Relaxed surfaces of Bi2Te6Sr9 (P21/c)

Miller indices refer to the conventional cell with roughly a = 8.2 Å, b = 35.3 Å, c = 9.5 Å, beta = 106.7°. A slab's termination, or an adsorbate's site, needn't be the most stable one. Unless it was free, the lattice is the bulk crystal's, which may come from another functional.

A (10-1) slab (16 Bi, 72 Sr and 48 Te atoms), relaxed in r2SCAN+rVV10 with the first 84 atoms held:
136
Lattice="10.5822 0 0 0 35.3533 0 0 0 32.076" pbc="T T F"
Te 8.43 21.679 12.033
Te 8.478 31.386 12.042
Sr 8.476 6.877 12.08
Sr 8.504 10.809 12.06
Bi 5.273 6.142 12.344
Sr 5.321 30.319 12.337
Te 5.274 11.659 12.355
Sr 5.263 22.729 12.397
Sr 2.156 5.052 12.665
Sr 2.098 12.643 12.725
Bi 2.146 23.819 12.717
Te 2.146 29.336 12.706
Te 9.572 4.002 13.029
Te 9.524 13.709 13.019
Sr 9.525 24.553 12.982
Sr 9.497 28.485 13.002
Sr 6.329 3.051 13.297
Sr 6.341 14.689 13.318
Te 3.166 2.016 13.64
Te 3.175 15.663 13.63
Bi 6.708 26.472 13.641
Sr 3.421 26.556 13.854
Sr 0.013 0.98 13.972
Sr 0.019 16.698 13.968
Te 7.419 0 14.284
Te 7.419 17.677 14.284
Sr 4.238 18.656 14.6
Sr 4.244 34.373 14.597
Sr 0.836 8.797 14.715
Bi 8.131 8.881 14.928
Te 1.081 19.69 14.939
Te 1.091 33.337 14.929
Sr 8.498 20.664 15.25
Sr 8.51 32.302 15.271
Te 5.315 21.644 15.549
Te 5.267 31.351 15.54
Sr 5.342 6.868 15.567
Sr 5.314 10.8 15.587
Sr 2.158 22.711 15.844
Te 2.111 6.018 15.863
Bi 2.111 11.534 15.852
Sr 2.101 30.301 15.904
Sr 9.518 5.034 16.232
Sr 9.576 12.625 16.172
Te 9.565 23.694 16.213
Bi 9.566 29.211 16.224
Te 6.361 3.967 16.527
Te 6.409 13.674 16.536
Sr 6.335 24.545 16.509
Sr 6.363 28.476 16.489
Sr 3.178 2.988 16.826
Sr 3.167 14.626 16.805
Te 0.013 2.013 17.137
Te 0.004 15.661 17.147
Bi 3.545 26.557 17.148
Sr 0.258 26.474 17.361
Sr 7.438 0.979 17.476
Sr 7.433 16.697 17.479
Te 4.257 0 17.792
Te 4.257 17.677 17.792
Sr 1.081 18.657 18.104
Sr 1.076 34.374 18.108
Sr 8.256 8.879 18.222
Bi 4.968 8.796 18.435
Te 8.51 19.693 18.436
Te 8.501 33.34 18.446
Sr 5.347 20.727 18.779
Sr 5.335 32.366 18.758
Te 2.105 21.679 19.047
Sr 2.151 6.877 19.094
Sr 2.179 10.809 19.074
Te 2.152 31.386 19.057
Bi 9.53 6.142 19.359
Te 9.53 11.659 19.37
Sr 9.52 22.729 19.411
Sr 9.578 30.319 19.351
Sr 6.413 5.052 19.679
Sr 6.355 12.643 19.739
Bi 6.403 23.819 19.732
Te 6.403 29.336 19.721
Te 3.246 4.002 20.043
Te 3.199 13.709 20.034
Sr 3.2 24.553 19.996
Sr 3.172 28.485 20.016
Sr 7.033 8.813 7.787
Bi 3.79 8.726 7.927
Te 8.445 6.012 8.739
Sr 1.09 6.852 8.746
Sr 1.095 10.804 8.716
Bi 8.446 11.552 8.723
Sr 5.353 12.675 9.245
Sr 5.23 5.078 9.28
Te 2.089 3.91 9.459
Te 2.176 13.701 9.526
Sr 9.486 2.999 9.912
Sr 9.502 14.622 9.86
Te 6.33 1.998 10.065
Te 6.341 15.699 10.113
Sr 3.189 0.988 10.562
Sr 3.182 16.704 10.555
Te 0.005 17.696 10.75
Te 0.005 35.328 10.737
Sr 3.999 8.877 11.223
Sr 7.414 18.649 11.176
Sr 7.408 34.414 11.186
Te 4.26 19.715 11.393
Te 4.262 33.289 11.364
Bi 0.7 8.789 11.468
Sr 1.095 20.728 11.829
Sr 1.089 32.389 11.841
Sr 10.581 3.051 20.247
Sr 0.005 14.713 20.235
Bi 0.394 26.466 20.608
Te 7.416 2.038 20.683
Te 7.415 15.612 20.712
Sr 4.262 0.973 20.9
Sr 4.268 16.738 20.89
Sr 7.677 26.554 20.853
Te 1.09 0.019 21.326
Te 1.089 17.652 21.339
Sr 8.488 18.664 21.514
Sr 8.495 34.381 21.521
Te 5.346 19.675 22.011
Te 5.335 33.375 21.963
Sr 2.19 20.675 22.164
Sr 2.175 32.298 22.216
Te 9.587 21.586 22.617
Te 9.5 31.378 22.55
Sr 6.446 22.755 22.796
Sr 6.324 30.351 22.831
Te 3.231 23.689 23.337
Sr 0.004 24.528 23.33
Sr -0.001 28.481 23.36
Bi 3.23 29.229 23.353
Bi 7.886 26.403 24.149
Sr 4.644 26.489 24.289

A (11-1) slab (16 Bi, 72 Sr and 48 Te atoms), relaxed in r2SCAN+rVV10 with the first 84 atoms held:
136
Lattice="10.5822 0 0 -4.2568 36.0424 0 0 0 32.74" pbc="T T F"
Bi 5.309 28.957 11.908
Sr 2.106 28.186 12.025
Sr 2.098 12.022 12.131
Te 4.253 19.191 12.225
Bi -0.711 26.175 12.298
Sr 6.583 26.051 12.491
Te -1.058 13.011 12.628
Sr 1.09 20.139 12.762
Sr 6.341 13.913 13.112
Te -2.152 21.02 13.211
Sr 0.836 7.863 13.335
Bi 8.131 7.903 13.56
Te 3.175 14.809 13.607
Sr 5.342 5.804 13.795
Sr 5.263 21.979 13.773
Te 2.111 4.913 13.92
Sr 9.518 3.876 14.091
Sr 0.019 15.757 14.14
Te 6.361 2.772 14.172
Sr 3.178 1.753 14.275
Bi 2.146 22.986 14.299
Te 0.013 0.737 14.391
Sr 3.181 35.699 14.522
Sr 5.314 9.657 14.58
Te 7.42 16.656 14.641
Te 0 34.677 14.641
Sr -1.057 23.655 14.701
Sr -3.181 33.655 14.76
Te 4.244 32.575 14.891
Bi 2.111 10.326 14.983
Sr 1.078 31.559 15.007
Sr 4.238 17.555 15.141
Te -2.105 30.54 15.11
Sr 5.321 29.436 15.191
Te 2.146 28.399 15.362
Sr -1.006 11.333 15.509
Sr -1.085 27.508 15.486
Te 1.081 18.503 15.675
Bi 6.708 25.409 15.721
Sr 3.421 25.449 15.947
Te 6.409 12.292 16.07
Sr -2.084 19.399 16.17
Sr 3.167 13.173 16.519
Te 5.315 20.301 16.654
Sr 8.256 7.261 16.791
Bi 4.968 7.137 16.984
Te 0.004 14.121 17.056
Sr 2.158 21.29 17.15
Sr 2.151 5.127 17.257
Bi 9.53 4.355 17.374
Sr 6.413 3.223 17.476
Te 3.246 2.123 17.628
Sr 7.433 15.073 17.584
Sr 0.004 1.137 17.707
Te -1.017 22.183 17.704
Te 7.423 0.055 17.841
Sr 2.179 8.987 18.003
Sr 0.013 35.017 17.965
Te 4.257 15.973 18.081
Te -3.163 33.995 18.081
Sr 6.335 22.96 18.16
Sr 4.244 32.973 18.197
Te 1.091 31.892 18.321
Te -1.052 9.764 18.458
Te 5.267 29.824 18.534
Sr -2.073 30.81 18.455
Sr 1.081 16.874 18.578
Sr 2.101 28.724 18.687
Bi -1.017 27.592 18.789
Sr 6.363 26.82 18.905
Sr 6.355 10.657 19.012
Te -2.072 17.825 19.106
Bi 3.545 24.81 19.178
Sr 0.258 24.686 19.371
Te 3.199 11.646 19.508
Sr 5.347 18.774 19.643
Sr 0.016 12.548 19.992
Te 2.105 19.655 20.092
Sr 5.093 6.497 20.215
Bi 1.806 6.538 20.441
Te 7.432 13.443 20.488
Sr 9.598 4.439 20.676
Sr -1.062 20.614 20.653
Te 6.368 3.548 20.8
Sr 0.554 10.916 7.928
Bi 8.132 11.744 8.05
Sr 5.326 12.97 8.897
Te 2.087 13.558 9.117
Sr -1.169 14.495 9.688
Sr 4.118 8.512 9.952
Bi 0.83 8.457 10.095
Te 6.302 15.656 10.239
Bi 5.33 5.616 10.392
Sr 8.516 6.426 10.466
Te 9.623 3.446 10.749
Sr 2.212 4.493 10.664
Sr 3.116 16.424 10.793
Te 3.192 1.37 10.942
Sr 6.368 2.424 10.902
Sr 8.458 10.371 11.069
Sr 0.042 0.263 11.175
Te -0.021 17.343 11.171
Te 3.184 35.325 11.183
Te -3.137 33.197 11.44
Sr -0.009 34.288 11.401
Te 5.234 11.107 11.604
Sr 4.286 32.13 11.634
Te 1.028 31.201 11.671
Sr 7.418 18.274 11.809
Sr -2.072 29.866 11.874
Sr 3.105 2.704 20.819
Sr 4.257 14.378 20.878
Sr 7.416 0.413 21.048
Te 0.031 1.443 21.153
Bi 6.455 21.685 21.246
Sr -3.15 34.408 21.287
Te -0.02 35.533 21.322
Sr 1.047 32.406 21.516
Te 1.087 15.256 21.588
Sr 3.242 22.281 21.615
Te 4.234 33.375 21.576
Sr 5.305 30.31 21.76
Te -2.111 31.312 21.842
Sr 8.521 16.207 21.902
Sr -1.041 28.27 21.962
Te 2.121 29.26 22.083
Sr 3.166 26.271 22.168
Te 6.341 27.165 22.409
Te 5.341 16.988 22.547
Sr -2.843 24.316 22.537
Bi 0.417 24.135 22.693
Sr 2.197 18.023 22.929
Te -1 18.976 23.677
Sr 6.348 19.711 23.804
Te 3.378 20.654 24.601
Sr 0.454 21.619 24.745

A (12-1) slab (16 Bi, 72 Sr and 48 Te atoms), relaxed in r2SCAN+rVV10 with the first 61 atoms held:
136
Lattice="10.5822 0 0 2.0686 38.0351 0 0 0 29.829" pbc="T T F"
Sr 10.494 34.036 11.945
Te 3.079 35.145 11.994
Sr 6.321 36.129 12.095
Sr 10.569 0.267 12.232
Sr 1.062 14.919 12.194
Te 9.485 37.217 12.158
Te 3.163 1.294 12.303
Te 9.488 20.311 12.303
Sr 6.339 2.32 12.374
Te 9.492 3.405 12.447
Sr 7.332 25.703 12.412
Sr 2.073 4.493 12.511
Te 5.315 5.477 12.612
Sr 8.482 6.587 12.661
Sr 10.324 10.682 12.718
Bi 1.017 7.719 12.765
Sr 4.22 8.499 12.79
Bi 7.037 10.525 12.885
Te 8.478 15.761 12.919
Sr 6.307 21.105 12.958
Bi 4.215 26.599 13.112
Sr 5.235 16.546 13.52
Sr 11.594 27.184 13.628
Te 3.15 21.941 13.654
Sr 4.247 12.161 14.222
Te 2.072 17.381 14.22
Sr 10.567 22.732 14.303
Te 1.017 12.842 14.81
Sr 9.501 18.222 14.911
Te 7.383 23.532 14.942
Bi 8.777 28.724 14.949
Sr 11.566 30.831 15.097
Te 4.215 31.73 15.136
Sr 5.489 28.723 15.178
Sr 7.39 32.781 15.155
Te 10.546 33.881 15.275
Sr 3.147 34.902 15.359
Te 6.313 35.922 15.428
Sr 8.424 13.62 15.516
Sr 9.47 37.009 15.495
Te 0 0 15.563
Sr 3.181 1.027 15.63
Te 6.325 19.018 15.563
Sr 4.227 24.415 15.609
Te 6.338 2.113 15.697
Sr 9.504 3.133 15.767
Te 2.105 4.154 15.85
Sr 7.162 9.312 15.947
Sr 5.261 5.254 15.97
Te 8.436 6.305 15.989
Sr 1.085 7.204 16.028
Bi 3.874 9.311 16.177
Te 5.267 14.503 16.184
Sr 3.15 19.813 16.215
Te 11.634 25.193 16.315
Sr 2.084 15.303 16.823
Te 10.579 20.654 16.905
Sr 8.403 25.874 16.904
Sr 1.057 10.851 17.497
Te 9.501 16.094 17.472
Sr 7.415 21.489 17.605
Te 8.118 20.142 7.735
Sr 10.052 14.578 7.889
Te 7.1 15.31 8.282
Bi 4.278 31.823 8.471
Te 10.453 34.214 8.54
Sr 5.243 21.047 8.627
Sr 7.195 33.285 8.731
Sr 3.156 35.117 8.72
Te 6.274 36.417 8.7
Te 10.569 0.375 8.849
Sr 11.769 31.278 8.759
Sr 9.462 37.36 8.918
Te 6.336 2.522 8.993
Sr 3.136 1.428 9.065
Te 2.098 4.628 9.11
Te 2.101 21.711 9.087
Sr 9.519 3.461 9.2
Te 8.451 6.681 9.25
Sr 4.207 16.262 9.224
Sr 5.268 5.565 9.34
Te 4.246 8.809 9.334
Sr 1.03 7.661 9.508
Te 1.006 16.841 9.488
Sr 7.428 9.642 9.649
Sr 2.871 11.662 9.626
Bi 10.196 11.745 9.553
Sr 9.459 22.377 9.656
Te 7.374 27.835 9.914
Sr 8.388 18.004 10.026
Sr 4.391 28.725 10.278
Te 6.301 23.284 10.544
Sr 7.359 13.456 10.966
Te 5.2 18.672 11.021
Sr 3.111 24.031 11.159
Bi 4.136 13.93 11.5
Sr 2.008 19.563 11.484
Te 10.512 24.783 11.788
Sr 8.718 29.901 11.819
Bi 12.026 30.195 11.827
Sr 4.183 32.192 11.837
Bi 7.407 32.902 11.935
Sr 6.317 17.001 18.034
Sr 2.267 27.616 18.126
Bi 8.281 11.46 18.156
Sr 5.074 12.017 18.23
Sr 8.457 29.695 18.201
Bi 5.55 27.551 18.263
Te 4.253 22.399 18.37
Sr 4.124 31.673 18.397
Sr 10.541 33.686 18.543
Bi 11.612 30.472 18.576
Te 7.298 32.637 18.564
Te 3.133 34.744 18.732
Sr 6.293 35.832 18.666
Te 3.186 17.67 18.805
Sr 11.599 23.005 18.83
Sr 2.073 37.869 18.811
Te 9.469 36.814 18.869
Te 3.148 0.904 18.994
Sr 6.315 1.969 18.978
Te 9.552 2.928 19.122
Sr 2.096 4.138 19.128
Sr 8.505 5.982 19.239
Bi 0.687 7.766 19.252
Sr 3.847 7.957 19.313
Bi 5.309 5.153 19.359
Te 2.299 13.192 19.41
Sr 10.664 18.618 19.368
Sr 9.805 13.718 19.708
Bi 8.636 24.017 19.782
Sr 5.628 24.908 19.997
Te 7.421 19.197 20.313
Sr 4.228 20.047 20.548
Te 1.299 20.844 21.502
Sr 8.89 21.637 21.813

A (010) slab (8 Bi, 36 Sr and 24 Te atoms), relaxed in r2SCAN+rVV10 with the first 48 atoms held:
68
Lattice="8.2052 0 0 -2.7151 9.0467 0 0 0 48.8342" pbc="T T F"
Te 0.043 2.491 12.578
Te -1.347 6.979 12.614
Sr 4.081 8.627 13.53
Sr 5.462 4.103 13.593
Te 4.086 1.235 14.568
Te 2.732 5.745 14.565
Sr 1.38 2.877 15.601
Sr 0.023 7.407 15.602
Te 0 0 16.581
Te -1.358 4.523 16.581
Sr 5.467 1.64 17.56
Sr 4.11 6.17 17.561
Te 2.758 3.302 18.597
Te 1.404 7.812 18.594
Sr 1.409 0.42 19.632
Sr 0.028 4.944 19.569
Te 6.837 2.068 20.548
Te 5.447 6.555 20.583
Sr 4.115 3.659 21.633
Sr 2.736 8.263 21.615
Te 1.405 5.357 22.598
Bi 2.772 0.828 22.723
Sr -0.019 2.442 23.449
Sr -1.379 6.999 23.458
Bi 5.928 4.249 25.377
Sr 3.048 5.851 25.378
Sr 4.405 1.328 25.46
Bi 4.571 8.772 25.462
Sr -0.021 2.476 27.381
Sr -1.376 6.965 27.389
Bi 1.414 5.352 28.115
Te 2.762 0.834 28.24
Sr 4.094 3.74 29.223
Sr 2.758 8.183 29.205
Te 6.804 2.032 30.255
Te 5.48 6.591 30.29
Sr 0.052 4.943 31.207
Sr 1.385 0.421 31.27
Te 2.761 3.289 32.244
Te 1.4 7.825 32.241
Sr 5.467 1.646 33.277
Sr 4.11 6.163 33.278
Te 0 0 34.257
Te -1.358 4.523 34.257
Sr 1.38 2.884 35.237
Sr 0.023 7.401 35.237
Te 4.09 1.222 36.273
Te 2.729 5.758 36.271
Sr 1.158 7.716 7.672
Sr 2.571 3.26 7.804
Bi 1.231 0.397 8.197
Bi -0.2 4.834 8.154
Sr 6.903 2.058 9.67
Sr 5.565 6.617 9.659
Bi 2.766 8.217 10.4
Te 4.144 3.719 10.545
Sr 2.714 0.785 11.471
Sr 1.339 5.363 11.471
Sr 4.107 8.628 37.243
Sr 5.44 4.103 37.337
Te 0.005 2.461 38.301
Te -1.316 7.006 38.333
Sr 1.48 5.315 39.205
Sr 2.777 0.895 39.265
Te 2.64 8.188 40.29
Bi 4.046 3.688 40.559
Sr 6.659 1.925 41.083
Sr 5.258 6.591 41.084
